Relaxed structures: P63mc AlN(0001)A on R-3m NiBr2(0001)

4 cells of AlN(0001)A on 3 of NiBr2(0001), with [2-1-10] along [1-100]; the film is strained by +1.7% and +1.7% in the plane and −1.0% along its normal. The learned potential PET-MAD placed the film on the substrate, for up to three pairs of terminations. DFT then relaxed up to 6 Å on each side of the interface, with the rest of the substrate held and the rest of the film rigid, and the same atoms of each slab alone.

The interface (36 Al, 18 Br, 36 N and 9 Ni atoms), relaxed in r2SCAN+rVV10:
99
Lattice="0 6.3097 0 -5.4643 -3.1548 0 0 0 53.76" pbc="T T F"
Br -3.643 0 7.425
Br 0 0 7.425
Br -1.821 3.155 7.425
Ni -3.643 -2.103 8.844
Ni -1.821 1.052 8.844
Ni 0 4.206 8.844
Br -1.821 -1.052 10.263
Br -3.643 2.103 10.263
Br 0 2.103 10.263
Br -3.643 -2.103 13.496
Br -1.821 1.052 13.496
Br 0 4.206 13.496
Ni -1.821 -1.052 14.915
Ni -3.643 2.103 14.915
Ni 0 2.103 14.915
Br -3.643 0 16.334
Br 0 0 16.334
Br -1.821 3.155 16.334
Br -1.845 -1.031 19.634
Br -3.642 2.078 19.608
Br -0.059 2.089 19.62
Ni -3.698 -0.012 21.011
Ni -1.852 3.162 21.017
Ni 0 6.288 21.006
Br -3.68 -2.122 22.425
Br -0.022 4.187 22.468
Br -1.859 1.04 22.558
Al -1.827 1.037 25.262
Al -4.565 -0.568 25.447
Al -4.57 2.653 25.45
N -3.715 -2.114 25.723
N -0.883 -0.439 25.691
N -3.655 1.042 25.67
N -0.879 2.514 25.693
Al -0.952 2.635 27.558
Al -3.611 4.195 27.569
Al -0.954 5.753 27.553
Al -3.642 1.04 27.655
N -4.565 -0.531 28.136
N -4.566 2.612 28.135
N -1.838 1.04 28.165
N -1.827 4.194 28.184
Al -4.569 -0.54 30.048
Al -4.57 2.619 30.048
Al -1.831 1.039 30.059
Al -1.831 4.194 30.061
N -3.656 1.039 30.621
N -0.923 2.617 30.621
N -3.656 4.194 30.621
N -0.923 5.772 30.621
Al -3.655 1.039 32.524
Al -0.923 2.616 32.524
Al -3.655 4.193 32.524
Al -0.923 5.771 32.524
N -4.566 -0.539 33.082
N -1.833 1.038 33.082
N -4.566 2.616 33.082
N -1.833 4.193 33.082
Al -4.566 -0.538 34.984
Al -1.834 1.039 34.984
Al -4.566 2.617 34.984
Al -1.834 4.194 34.984
N -3.656 1.039 35.542
N -0.923 2.617 35.542
N -3.656 4.194 35.542
N -0.923 5.772 35.542
Al -3.655 1.039 37.445
Al -0.923 2.616 37.445
Al -3.655 4.193 37.445
Al -0.923 5.771 37.445
N -4.566 -0.539 38.003
N -1.833 1.038 38.003
N -4.566 2.616 38.003
N -1.833 4.193 38.003
Al -4.566 -0.538 39.905
Al -1.834 1.039 39.905
Al -4.566 2.617 39.905
Al -1.834 4.194 39.905
N -3.656 1.039 40.463
N -0.923 2.617 40.463
N -3.656 4.194 40.463
N -0.923 5.772 40.463
Al -3.657 1.035 42.345
Al -0.93 2.623 42.359
Al -3.648 4.192 42.357
Al -0.927 5.761 42.359
N -4.574 -0.553 42.872
N -1.823 1.035 42.868
N -4.569 2.625 42.873
N -1.836 4.192 43.078
Al -4.513 -0.447 44.735
Al -1.942 1.038 44.735
Al -4.515 2.522 44.735
Al -1.837 4.194 45.075
N -3.659 1.038 45.217
N -3.795 -2.118 45.473
N -0.857 -0.422 45.473
N -0.856 2.499 45.471
Al -0.013 1.037 46.302

The strained slab of P63mc AlN(0001)A alone (36 Al and 36 N atoms), relaxed in r2SCAN+rVV10:
72
Lattice="0 6.3097 0 -5.4643 -3.1548 0 0 0 34.56" pbc="T T F"
Al -4.59 -0.573 6.869
Al -1.799 1.036 6.87
Al -4.593 2.649 6.87
N -3.727 -2.117 7.08
N -0.896 -0.485 7.08
N -3.66 1.038 7.058
N -0.895 2.557 7.08
Al -0.953 2.657 8.929
Al -3.612 4.192 8.929
Al -0.953 5.727 8.928
Al -3.66 1.038 9.048
N -4.568 -0.536 9.518
N -1.844 1.037 9.518
N -4.569 2.611 9.518
N -1.839 4.192 9.575
Al -4.574 -0.545 11.427
Al -1.833 1.037 11.426
Al -4.574 2.619 11.427
Al -1.839 4.192 11.442
N -3.66 1.037 11.998
N -0.928 2.615 11.998
N -3.66 4.192 11.998
N -0.928 5.77 11.998
Al -3.66 1.037 13.902
Al -0.928 2.614 13.902
Al -3.66 4.191 13.902
Al -0.928 5.769 13.902
N -4.57 -0.541 14.459
N -1.838 1.036 14.459
N -4.57 2.614 14.459
N -1.838 4.191 14.459
Al -4.571 -0.54 16.362
Al -1.839 1.037 16.362
Al -4.571 2.615 16.362
Al -1.839 4.192 16.362
N -3.66 1.037 16.919
N -0.928 2.615 16.919
N -3.66 4.192 16.919
N -0.928 5.77 16.919
Al -3.66 1.037 18.823
Al -0.928 2.614 18.823
Al -3.66 4.191 18.823
Al -0.928 5.769 18.823
N -4.57 -0.541 19.38
N -1.838 1.036 19.38
N -4.57 2.614 19.38
N -1.838 4.191 19.38
Al -4.571 -0.54 21.283
Al -1.839 1.037 21.283
Al -4.571 2.615 21.283
Al -1.839 4.192 21.283
N -3.66 1.037 21.84
N -0.928 2.615 21.84
N -3.66 4.192 21.84
N -0.928 5.77 21.84
Al -3.662 1.033 23.723
Al -0.935 2.621 23.737
Al -3.652 4.191 23.734
Al -0.932 5.759 23.736
N -4.579 -0.555 24.249
N -1.828 1.033 24.246
N -4.574 2.623 24.251
N -1.841 4.19 24.456
Al -4.517 -0.449 26.113
Al -1.947 1.036 26.113
Al -4.52 2.52 26.113
Al -1.842 4.192 26.452
N -3.664 1.036 26.595
N -0.86 2.497 26.849
N -3.799 -2.12 26.851
N -0.862 -0.424 26.851
Al -0.018 1.035 27.679

The interface (36 Al, 18 Br, 36 N and 9 Ni atoms), relaxed in r2SCAN+rVV10:
99
Lattice="0 6.3097 0 -5.4643 -3.1548 0 0 0 51.84" pbc="T T F"
Br -3.643 0 6.512
Br 0 0 6.512
Br -1.821 3.155 6.512
Ni -3.643 -2.103 7.931
Ni -1.821 1.052 7.931
Ni 0 4.206 7.931
Br -1.821 -1.052 9.35
Br -3.643 2.103 9.35
Br 0 2.103 9.35
Br -3.643 -2.103 12.583
Br -1.821 1.052 12.583
Br 0 4.206 12.583
Ni -1.821 -1.052 14.002
Ni -3.643 2.103 14.002
Ni 0 2.103 14.002
Br -3.643 0 15.421
Br 0 0 15.421
Br -1.821 3.155 15.421
Br -1.822 -1.052 18.681
Br -3.642 2.103 18.661
Br -0.001 2.103 18.661
Ni -5.459 -3.152 20.082
Ni -3.649 0.002 20.082
Ni -1.821 3.148 20.083
Br -5.438 1.039 21.503
Br -1.823 1.079 21.505
Br -3.668 4.19 21.503
N -1.82 5.229 23.986
Al -3.423 -1.082 25.041
Al -1.019 0.306 25.041
Al -1.019 3.841 25.041
N -5.463 -1.081 25.41
Al -3.641 2.073 25.719
N -2.748 0.526 25.852
N -5.428 2.073 25.852
N -2.748 3.621 25.852
Al -5.462 -1.082 27.484
Al -2.714 0.468 27.719
Al -2.714 3.678 27.719
Al -0.03 5.228 27.719
N -3.667 -1.082 28.221
N -0.896 0.519 28.221
N -3.641 2.073 28.221
N -0.896 3.628 28.221
Al -3.641 -1.082 30.124
Al -0.909 0.496 30.124
Al -3.641 2.073 30.124
Al -0.909 3.651 30.124
N -5.463 -1.082 30.682
N -2.731 0.496 30.682
N -5.463 2.073 30.682
N -2.731 3.651 30.682
Al -5.462 -1.082 32.585
Al -2.73 0.495 32.585
Al -5.462 2.072 32.585
Al -2.73 3.65 32.585
N -3.64 -1.083 33.142
N -0.908 0.495 33.142
N -3.64 2.072 33.142
N -0.908 3.65 33.142
Al -3.641 -1.082 35.045
Al -0.909 0.496 35.045
Al -3.641 2.073 35.045
Al -0.909 3.651 35.045
N -5.463 -1.082 35.603
N -2.731 0.496 35.603
N -5.463 2.073 35.603
N -2.731 3.651 35.603
Al -5.462 -1.082 37.506
Al -2.73 0.495 37.506
Al -5.462 2.072 37.506
Al -2.73 3.65 37.506
N -3.64 -1.083 38.063
N -0.908 0.495 38.063
N -3.64 2.072 38.063
N -0.908 3.65 38.063
Al -3.641 -1.082 39.966
Al -0.909 0.496 39.966
Al -3.641 2.073 39.966
Al -0.909 3.651 39.966
N -5.463 -1.082 40.524
N -2.731 0.496 40.524
N -5.463 2.073 40.524
N -2.731 3.651 40.524
Al -2.749 0.523 42.424
Al -5.431 2.072 42.424
Al 0 2.071 42.396
Al -2.749 3.621 42.424
N -3.642 2.072 42.942
N -3.672 -1.083 42.973
N -0.896 0.52 42.974
N -0.895 3.623 42.973
Al -3.377 -1.087 44.822
Al -1.045 0.261 44.823
Al -1.042 3.877 44.822
Al -3.642 2.069 44.905
N -2.746 0.513 45.327
N -5.439 2.07 45.324
N -2.744 3.623 45.324

The strained slab of P63mc AlN(0001)A alone (36 Al and 36 N atoms), relaxed in r2SCAN+rVV10:
72
Lattice="0 6.3097 0 -5.4643 -3.1548 0 0 0 34.56" pbc="T T F"
N -1.816 5.228 6.602
Al -3.412 -1.083 7.659
Al -1.018 0.299 7.66
Al -1.019 3.846 7.66
N -5.459 -1.082 8.033
Al -3.638 2.072 8.354
N -2.744 0.524 8.478
N -5.425 2.072 8.478
N -2.744 3.62 8.478
Al -5.459 -1.083 10.1
Al -2.71 0.466 10.342
Al -2.71 3.679 10.343
Al -0.028 5.227 10.342
N -3.664 -1.082 10.847
N -0.892 0.518 10.847
N -3.637 2.072 10.844
N -0.892 3.627 10.847
Al -3.637 -1.082 12.747
Al -0.905 0.495 12.747
Al -3.637 2.073 12.747
Al -0.905 3.65 12.747
N -5.458 -1.082 13.305
N -2.726 0.496 13.305
N -5.458 2.073 13.305
N -2.726 3.65 13.305
Al -5.458 -1.083 15.208
Al -2.726 0.495 15.208
Al -5.458 2.072 15.208
Al -2.726 3.65 15.208
N -3.636 -1.083 15.766
N -0.904 0.494 15.766
N -3.636 2.072 15.766
N -0.904 3.649 15.766
Al -3.637 -1.082 17.668
Al -0.905 0.495 17.668
Al -3.637 2.073 17.668
Al -0.905 3.65 17.668
N -5.458 -1.082 18.226
N -2.726 0.496 18.226
N -5.458 2.073 18.226
N -2.726 3.65 18.226
Al -5.458 -1.083 20.129
Al -2.726 0.495 20.129
Al -5.458 2.072 20.129
Al -2.726 3.65 20.129
N -3.636 -1.083 20.687
N -0.904 0.494 20.687
N -3.636 2.072 20.687
N -0.904 3.649 20.687
Al -3.637 -1.082 22.589
Al -0.905 0.495 22.589
Al -3.637 2.073 22.589
Al -0.905 3.65 22.589
N -5.458 -1.082 23.147
N -2.726 0.496 23.147
N -5.458 2.073 23.147
N -2.726 3.65 23.147
Al -5.461 -1.084 25.019
Al -2.744 0.523 25.047
Al -5.426 2.072 25.047
Al -2.744 3.62 25.047
N -3.668 -1.083 25.596
N -0.892 0.519 25.597
N -3.638 2.071 25.565
N -0.891 3.623 25.596
Al -3.373 -1.087 27.445
Al -1.04 0.261 27.447
Al -1.038 3.876 27.445
Al -3.638 2.069 27.528
N -5.434 2.07 27.947
N -2.74 3.623 27.947
N -2.742 0.513 27.95
